Relaxed structures: amorphous Hf37Zr36Y27 oxide

A learned potential made each cell by melting and quenching, and DFT then relaxed it at 0 K.

A cell of the glass, with its volume free (Hf13O67Y10Zr13), relaxed in r2SCAN+rVV10:
103
Lattice="11.0686 0 0 0 11.0686 0 0 0 11.0686" pbc="T T T"
O 1.238 11.009 0.099
Zr 6.399 2.743 0.216
O 4.894 4.283 0.438
Y 9.752 4.904 0.389
Hf 1.001 1.97 0.547
Zr 6.173 5.842 0.807
O 8.397 8.488 1.07
O 9.614 0.281 1.238
O 2.701 6.071 1.161
O 10.509 3.1 1.308
O 6.32 1.151 1.491
O 1.972 3.492 1.515
Hf 7.754 10.444 1.653
O 8.111 5.925 1.836
Zr 1.453 10.016 1.807
O 0.341 8.305 1.872
O 2.871 8.474 1.878
O 6.887 3.635 2.102
O 11.023 5.614 2.228
O 0.942 1.105 2.404
O 3.244 10.851 2.421
O 5.57 6.171 2.711
Zr 1.609 6.84 2.739
Y 9.543 7.548 2.768
O 6.462 9.665 2.937
Hf 0.505 3.706 3.076
O 9.063 9.689 3.308
Hf 10.207 0.428 3.365
O 7.961 0.83 3.433
Hf 6.285 2.073 3.384
Y 4.435 9.223 3.518
Hf 7.257 5.182 3.623
O 2.221 5.05 3.746
O 0.864 10.331 3.865
Hf 2.569 0.75 3.996
O 10.12 2.332 3.975
O 5.132 3.765 4.03
Zr 4.167 5.575 4.159
O 3.193 7.449 4.229
O 4.681 1.081 4.253
O 1.795 2.534 4.429
O 8.703 6.357 4.447
O 0.28 7.392 4.513
O 7.559 3.401 4.687
O 10.935 4.67 4.844
Zr 7.593 10.207 4.809
O 6.1 5.976 5.173
O 3.127 10.21 5.174
O 9.64 0.141 5.439
O 5.863 9.265 5.423
Zr 8.947 2.125 5.709
Y 1.634 8.611 5.792
O 7.094 0.875 5.918
Y 1.715 4.093 5.919
Hf 10.223 6.249 5.883
Y 5.823 3.869 6.221
O 3.778 5.011 6.156
O 8.477 8.934 6.166
Y 4.783 11.037 6.411
Y 6.838 7.474 6.74
O 10.344 2.74 6.888
O 8.603 5.984 7.104
O 0.799 10.211 7.135
O 5.107 2.079 7.198
Zr 9.928 9.958 7.226
O 2.294 7.125 7.335
O 10.774 7.814 7.279
O 7.626 3.144 7.418
O 0.337 5.198 7.41
O 1.936 2.817 7.666
O 6.045 5.421 7.839
O 4.995 7.873 7.944
Zr 4.022 6.102 7.978
O 3.3 0.302 8.064
O 8.824 0.523 8.104
O 6.143 10.628 8.088
Hf 6.888 1.363 8.285
Hf 0.162 3.361 8.549
Zr 7.917 4.832 8.544
Hf 3.62 2.208 8.66
Zr 0.844 6.668 8.876
O 3.872 4.223 8.958
O 7.58 7.845 9.04
Y 1.824 10.268 9.195
O 9.563 4.121 9.371
O 10.161 9.837 9.387
Y 5.773 9.183 9.594
O 5.424 1.89 9.735
O 2.907 6.292 9.702
O 10.98 1.754 9.821
O 0.955 4.701 10.03
O 7.92 2.003 10.101
O 10.135 6.743 10.149
O 1.416 8.272 10.055
Zr 9.348 0.572 10.168
Zr 9.009 8.372 10.248
O 3.73 9.553 10.267
O 2.614 2.37 10.426
O 7.369 4.724 10.599
O 7.652 10.34 10.619
Hf 2.879 4.456 10.91
O 5.242 7.375 11.022
Hf 3.185 7.804 11.041

A cell of the glass, with its volume free (Hf13O67Y10Zr13), relaxed in r2SCAN+rVV10:
103
Lattice="10.9744 0 0 0 10.9744 0 0 0 10.9744" pbc="T T T"
Zr 10.776 7.633 0.004
O 4.524 10.049 0.096
Hf 5.157 5.869 0.193
O 7.177 9.566 0.338
O 5.062 3.858 0.44
Y 1.822 5.02 0.514
O 1.781 7.457 0.997
O 9.318 0.59 1.057
Zr 9.048 4.852 1.084
Hf 5.934 0.126 1.187
O 3.973 1.318 1.307
Hf 3.485 8.535 1.44
O 2.187 10.219 1.372
O 10.753 5.981 1.559
O 10.453 8.903 1.642
Zr 0.099 10.845 1.759
O 4.517 6.701 1.878
O 6.463 1.996 2.008
O 7.333 5.327 2.088
Hf 4.734 2.999 2.206
O 2.772 4.059 2.323
O 9.703 3.505 2.399
O 4.597 10.022 2.732
O 0.903 1.48 2.758
O 7.053 10.589 2.818
Y 0.451 7.465 3.037
Y 2.885 0.511 3.143
Y 8.414 1.739 3.089
O 2.683 8.039 3.387
Y 0.581 3.574 3.643
O 9.833 10.899 3.606
Y 3.596 5.933 3.736
O 9.022 7.675 3.844
O 5.093 4.15 3.861
O 4.611 1.526 4.04
Zr 8.362 9.522 3.95
O 1.261 10.146 3.995
Hf 6.93 5.149 4.072
O 1.399 5.623 4.105
O 7.503 3.189 4.516
Hf 5.615 10.664 4.526
O 5.608 6.581 4.576
O 9.922 2.248 4.888
O 6.593 8.962 5.008
O 7.532 0.429 5.067
Zr 0.248 0.645 5.079
O 8.714 5.444 5.095
O 1.673 2.154 5.204
O 0.291 7.791 5.189
Zr 2.181 8.848 5.375
O 4.13 9.498 5.462
Y 5.46 2.757 5.827
O 0.126 4.292 5.832
O 3.111 6.912 5.794
Zr 9.059 7.329 5.935
O 8.97 9.342 5.96
Zr 8.881 3.636 6.099
Hf 1.095 6.142 6.109
Hf 5.298 7.765 6.149
O 6.558 4.578 6.268
O 1.996 10.671 6.446
O 5.309 0.634 6.481
O 10.283 0.301 6.837
Hf 8.28 0.108 6.928
Zr 1.515 3.091 7.033
O 7.256 7.246 6.991
O 7.817 2.123 7.23
O 3.6 3.141 7.325
O 10.355 6.559 7.272
O 1.59 8.212 7.339
Zr 3.798 10.784 7.557
O 1.723 5.092 7.746
O 4.886 6.408 7.683
O 4.737 9.033 7.882
O 8.567 4.687 8.011
Hf 6.682 5.536 8.037
O 10.682 3.316 8.136
O 1.392 1.467 8.301
Y 0.634 10.097 8.27
O 7.62 10.104 8.543
Y 2.982 7.059 8.666
O 5.997 3.675 8.851
Zr 10.433 5.259 8.876
O 4.203 1.145 9.177
O 2.576 10.032 9.195
O 9.353 1.226 9.293
Hf 7.618 2.482 9.334
Zr 4.032 3.216 9.346
O 0.955 6.57 9.715
Y 5.987 8.726 9.664
Zr 0.195 2.209 9.824
O 10.149 9.256 9.83
O 6.574 6.502 9.932
O 3.525 5.205 10.004
O 9.382 6.293 10.356
Hf 8.63 10.582 10.371
O 6.895 1.029 10.461
O 2.35 2.66 10.451
O 4.198 7.628 10.528
O 8.428 3.613 10.645
O 0.061 4.082 10.626
Hf 2.866 0.442 10.667
O 0.744 0.471 10.752

A cell of the glass, with its volume free (Hf13O67Y10Zr13), relaxed in r2SCAN+rVV10:
103
Lattice="10.9271 0 0 0 10.9271 0 0 0 10.9271" pbc="T T T"
O 6.585 1.112 0.052
O 0.196 6.955 0.13
Zr 8.715 1.255 0.26
O 4.3 8.585 0.417
O 1.554 9.431 0.421
Hf 6.187 3.132 0.516
O 2.524 3.563 0.505
O 3.301 6.163 0.519
Zr 3.281 1.509 0.678
O 8.15 3.193 0.755
Hf 1.467 5.663 1.115
O 10.925 4.172 1.244
O 7.765 6.646 1.34
O 10.444 1.478 1.421
Y 5.386 6.9 1.425
O 9.854 9.18 1.663
Zr 2.827 8.974 1.802
O 5.038 2.352 1.975
O 8.173 0.335 2.066
Y 8.932 4.838 2.071
O 3.775 10.782 2.132
Y 6.077 0.21 2.51
O 2.28 1.809 2.497
O 1.691 7.271 2.547
O 6.502 8.894 2.54
Hf 8.404 8.093 2.717
O 4.719 5.243 2.839
Zr 0.721 3.03 2.902
Zr 9.975 0.092 2.981
O 7.086 3.922 3.042
O 1.816 4.75 2.976
O 4.173 7.803 3.108
O 9.925 6.702 3.262
O 1.377 9.768 3.29
O 9.815 3.685 3.721
Hf 5.119 3.527 3.873
Zr 3.133 6.109 3.903
Hf 2.469 0.438 4.08
O 0.478 1.178 4.05
Zr 0.391 8.086 4.137
O 9.512 9.34 4.178
O 6.33 1.679 4.274
O 7.367 7.339 4.338
O 9.001 1.218 4.456
O 3.855 1.999 4.706
Zr 7.975 3.129 4.737
Zr 5.554 8.42 4.667
O 4.036 10.164 4.854
O 6.501 10.156 4.996
O 1.484 6.583 5.146
O 1.035 3.386 5.225
O 3.766 4.608 5.194
O 8.468 5.073 5.423
Y 10.666 5.168 5.367
O 6.158 3.841 5.626
O 3.98 7.184 5.56
Zr 5.156 0.747 5.76
O 1.193 9.005 5.936
O 10.003 7.329 5.984
Y 8.233 10.91 6.039
O 1.972 0.824 6.054
Zr 0.063 1.711 6.105
Hf 8.043 6.849 6.209
Y 2.834 3.047 6.546
O 6.187 7.603 6.509
O 9.057 2.573 6.592
O 10.301 10.856 6.748
Y 5.166 5.543 6.881
Hf 2.653 7.829 6.952
O 6.679 1.069 7.129
O 8.451 8.982 7.226
Hf 10.61 8.919 7.27
O 4.151 1.444 7.52
O 10.318 4.796 7.562
O 7.413 5.556 7.846
O 3.304 9.48 7.824
O 1.071 2.319 7.907
O 0.986 7.316 7.961
O 3.771 4.367 8.092
Hf 8.625 3.582 8.29
O 3.976 7.093 8.435
Y 2.141 0.317 8.477
O 6.141 10.166 8.771
Hf 5.62 1.284 8.95
O 0.425 9.737 8.952
Zr 10.823 6.039 9.082
Hf 7.808 9.135 9.126
O 6.852 3.037 9.162
O 9.352 7.678 9.31
Zr 4.579 8.918 9.401
O 9.496 2.146 9.461
O 1.478 5.017 9.796
O 9.317 4.831 9.888
O 6.463 7.884 9.918
O 4.043 0.112 9.95
Y 7.507 5.997 10.001
Hf 3.619 4.646 10.075
O 4.513 2.68 10.23
Y 0.522 2.947 10.169
O 8.936 10.25 10.282
O 1.701 1.221 10.445
Hf 10.698 8.929 10.746
O 5.648 5.055 10.843

A cell of the glass, with its volume free (Hf14O64Y8Zr12), relaxed in r2SCAN+rVV10:
98
Lattice="10.7726 0 0 0 10.7726 0 0 0 10.7726" pbc="T T T"
O 8.412 2.912 0.289
O 6.326 5.362 0.369
O 8.612 6.762 0.426
Hf 6.42 9.704 0.362
O 3.555 3.842 0.504
O 3.394 6.674 0.488
O 2.398 9.503 0.45
O 6.935 0.832 0.568
Y 1.541 5.399 0.849
O 5.672 7.812 0.881
Y 4.979 1.852 1.048
Zr 1.501 0.518 1.309
O 8.031 9.05 1.317
O 10.563 9.339 1.368
O 4.981 10.332 1.795
Y 4.709 5.212 1.898
O 0.357 2.071 2.039
Hf 7.419 7.232 2.031
O 3.041 1.623 2.106
Y 3.309 8.356 2.063
O 1.443 7.211 2.569
O 5.303 3.231 2.679
O 2.6 4.524 2.853
O 8.926 4.473 3.043
O 9.191 7.322 3.044
O 1.705 10.072 3.128
Hf 0.041 8.631 3.215
O 6.568 5.858 3.401
O 4.054 6.648 3.422
Zr 10.181 2.886 3.5
O 6.46 8.46 3.519
O 8.436 1.814 3.563
Hf 3.345 2.869 3.686
Hf 5.377 10.141 3.736
Y 7.062 3.658 4.108
O 4.173 1.004 4.391
O 3.937 9.005 4.419
O 1.656 2.03 4.505
Hf 9.435 5.919 4.533
Y 2.027 6.027 4.468
O 0.241 4.529 4.552
O 9.991 9.98 4.555
Zr 5.464 7.157 4.791
O 0.19 7.222 4.94
O 6.659 0.173 4.954
Zr 2.257 0.045 5.075
O 4.959 3.421 5.127
Hf 8.654 0.551 5.201
O 9.941 2.185 5.606
O 2.559 4.194 5.792
O 8.334 4.771 5.808
O 8.468 7.346 5.822
O 1.728 9.064 5.87
O 7.235 2.311 6.004
O 3.638 6.61 6.021
Hf 5.355 1.536 6.082
O 5.998 5.718 6.226
Hf 1.022 2.927 6.336
O 5.593 8.55 6.476
O 3.889 10.701 6.595
O 1.08 0.764 6.667
Hf 4.334 4.658 6.676
Y 10.359 8.559 6.737
Zr 3.411 8.52 6.866
O 8.514 10.039 6.853
Y 8.722 3.129 7.321
O 10.624 4.348 7.287
Hf 7.725 6.264 7.301
O 4.138 2.576 7.41
O 6.105 0.563 7.72
O 1.34 7.321 7.811
Hf 6.865 9.495 7.847
O 1.552 2.614 8.274
O 9.398 7.052 8.313
O 2.483 9.988 8.462
O 9.54 1.488 8.552
O 7.881 4.673 8.62
Zr 4.165 0.473 8.695
O 4.576 4.949 8.671
Zr 0.285 5.746 8.679
O 6.621 7.405 8.663
Hf 0.859 0.688 8.78
O 3.737 7.718 8.752
O 0.095 9.416 9.044
Zr 3.212 3.354 9.398
O 5.29 9.746 9.442
O 2.004 5.03 9.461
Hf 1.951 8.359 9.616
O 8.037 9.781 9.647
O 4.877 2.042 9.737
Zr 5.081 6.629 9.818
O 2.478 1.205 10.094
Zr 8.786 1.13 10.389
O 10.334 4.822 10.412
O 0.536 7.197 10.479
Zr 8.314 4.794 10.574
Zr 9.594 8.487 10.589
O 10.719 0.714 10.675

A cell of the glass, with its volume free (Hf13O67Y10Zr13), relaxed in r2SCAN+rVV10:
103
Lattice="11.2153 0 0 0 11.2153 0 0 0 11.2153" pbc="T T T"
O 6.295 5.885 0.225
O 4.808 0.729 0.436
O 3.579 3.801 0.389
Y 8.564 0.561 0.457
O 1.971 0.068 0.651
Y 10.055 6.514 0.66
Y 7.639 4.224 0.865
Zr 3.87 10.234 0.934
O 1.076 2.812 1.002
O 1.079 5.982 1.201
O 8.19 7.579 1.2
Hf 4.793 2.505 1.317
O 3.915 6.879 1.352
O 5.477 9.182 1.486
Zr 6.046 7.185 1.704
Zr 2.134 4.35 1.76
O 2.185 8.878 1.753
O 10.92 0.674 1.884
O 7.967 10.372 1.947
O 8.422 2.237 1.969
Zr 10.561 2.677 2.117
O 9.621 4.638 2.055
Hf 1.247 10.62 2.498
O 6.215 3.238 2.559
Hf 8.91 8.847 2.716
O 3.618 2.983 2.841
O 10.144 7.175 2.959
O 3.525 10.79 2.973
O 6.221 5.668 3.119
Hf 2.91 7.401 3.115
O 0.674 4.01 3.33
O 10.808 9.654 3.283
O 3.168 5.37 3.45
O 7.215 7.952 3.48
Y 6.153 9.964 3.455
Hf 10.299 5.352 3.821
Hf 7.724 2.475 3.933
Hf 4.915 4.182 3.942
O 6.647 0.785 3.994
O 4.578 7.944 3.964
O 9.864 2.354 4.101
O 1.04 6.491 4.061
O 1.305 0.33 4.284
O 1.956 8.927 4.371
O 8.412 4.58 4.564
O 8.541 9.797 4.612
Hf 7.31 6.372 4.795
Zr 0.112 8.189 4.832
Y 10.39 0.215 4.879
O 6.03 2.951 5.146
Zr 3.049 10.663 5.061
Zr 1.843 4.961 5.209
O 5.045 10.225 5.288
O 3.508 3.749 5.431
O 9.389 6.936 5.382
O 5.642 5.576 5.635
O 10.992 4.683 5.707
Zr 5.762 0.934 5.903
O 8.424 1.596 5.922
O 3.666 1.087 6.074
O 3.065 6.399 6.058
O 10.648 9.588 6.119
Y 4.728 7.948 6.217
Zr 9.868 3.002 6.338
O 6.98 7.797 6.274
O 0.266 1.864 6.416
O 0.642 7.049 6.601
Hf 8.495 9.187 6.574
O 7.083 10.641 6.839
O 3.165 9.481 6.904
Hf 4.352 4.762 7
Zr 10.124 6.25 7.317
O 2.186 4.466 7.356
O 6.288 1.754 7.647
Y 2.135 2.18 7.616
O 9.217 4.495 7.681
Hf 8.079 0.818 8.072
Hf 2.007 6.436 8.097
O 4.339 6.439 8.145
O 9.456 7.936 8.135
O 9.243 10.412 8.132
O 9.532 2.186 8.323
O 4.514 3.635 8.621
Hf 2.709 10.068 8.748
O 3.431 0.726 8.842
O 0.157 5.543 8.799
O 1.443 8.339 8.897
O 0.943 10.952 9.012
Zr 10.707 9.403 9.24
O 0.865 2.587 9.394
Y 5.294 1.706 9.524
Zr 10.302 3.749 9.454
O 7.307 0.715 9.9
O 2.589 5.998 9.96
Y 4.586 5.222 10.254
O 3.523 9.268 10.391
O 9.171 4.925 10.619
O 10.255 10.861 10.645
Zr 0.532 1.102 10.794
O 10.945 8.218 10.89
O 6.052 3.164 11.04
O 10.021 2.358 11.121
Y 1.928 7.639 11.124

A cell of the glass, with its volume free (Hf13O67Y10Zr13), relaxed in r2SCAN+rVV10:
103
Lattice="10.958 0 0 0 10.958 0 0 0 10.958" pbc="T T T"
Zr 4.764 1.984 0.015
O 8.729 2.897 0.017
O 0.536 6.491 0.028
O 7.933 6.48 0.099
O 1.31 0.323 0.183
Y 0.623 4.32 0.192
O 6.365 9.305 0.575
Zr 7.684 4.589 0.73
O 9.569 10.852 0.653
Zr 0.229 9.581 0.864
O 2.654 3.642 0.998
Hf 4.101 5.071 0.976
O 9.67 8.077 1.008
O 6.506 1.021 1.23
O 5.591 3.644 1.193
O 9.668 4.994 1.281
O 0.077 2.397 1.364
O 5.741 6.348 1.769
Y 7.598 7.865 1.774
O 1.11 8.143 1.941
Hf 5.162 10.453 2.005
O 4.094 1.353 2.051
Hf 10.761 6.591 2.15
Y 1.997 1.896 2.456
O 3.159 6.064 2.522
O 3.701 9.121 2.536
O 7.71 4.006 2.727
O 0.667 4.708 2.679
O 0.669 10.603 2.776
Y 6.245 2.319 3.03
Y 9.797 3.261 2.974
O 6.164 8.862 3.132
Zr 4.651 7.354 3.178
O 8.944 6.702 3.338
O 5.865 0.278 3.834
Y 1.833 8.945 3.825
O 8.772 9.4 3.767
O 8.677 1.331 3.919
O 0.569 6.958 4.108
Hf 10.167 10.935 4.133
O 2.824 3.154 4.165
Zr 1.908 5.139 4.219
O 0.496 1.737 4.306
O 6.018 6.743 4.594
Y 7.565 5.156 4.748
O 5.926 3.585 4.839
Zr 6.966 9.855 4.823
Hf 9.702 7.713 4.949
O 9.091 3.667 4.986
O 3.76 5.34 5.01
O 3.51 7.983 5.06
O 0.03 9.281 5.262
O 2.467 10.697 5.504
Hf 4.142 3.35 5.722
O 1.012 4.925 5.93
Hf 8.743 2.049 6.047
O 9.311 6.118 6.101
O 7.386 0.371 6.209
O 10.195 0.583 6.168
Hf 1.289 1.214 6.182
Zr 4.746 6.564 6.203
O 8.427 8.716 6.238
O 5.71 9.014 6.318
O 4.676 1.568 6.474
Hf 3.517 9.356 6.685
O 2.359 2.732 6.895
O 6.511 6.278 7.233
O 7.255 2.627 7.333
O 9.825 3.241 7.422
O 4.345 4.654 7.406
Hf 10.66 5.195 7.389
Zr 6.017 0.864 7.673
O 1.878 9.024 7.713
Y 10.599 9.497 7.727
O 3.935 7.495 7.817
Hf 7.175 8.257 7.79
O 1.005 0.427 8.058
O 10.88 7.117 8.13
O 4.179 10.398 8.284
Hf 2.634 3.387 8.763
O 1.511 5.05 8.792
O 6.588 10.002 8.766
Zr 8.384 3.203 8.944
Hf 5.364 5.557 9.003
O 8.805 8.523 8.951
O 9.079 1.149 9.135
Y 1.977 7.25 9.206
O 9.558 5.056 9.259
O 6.144 7.462 9.389
Zr 2.367 10.681 9.466
O 3.256 1.622 9.565
O 6.263 1.663 9.568
O 0.84 2.739 9.657
O 6.889 4.479 9.685
O 4.29 3.921 9.919
O 0.373 9.15 9.852
Zr 9.674 7.015 10.03
Zr 4.972 9.028 9.95
O 2.999 8.888 10.259
O 3.979 6.347 10.384
Y 7.614 0.088 10.57
Zr 10.55 1.439 10.581
O 4.448 10.819 10.954
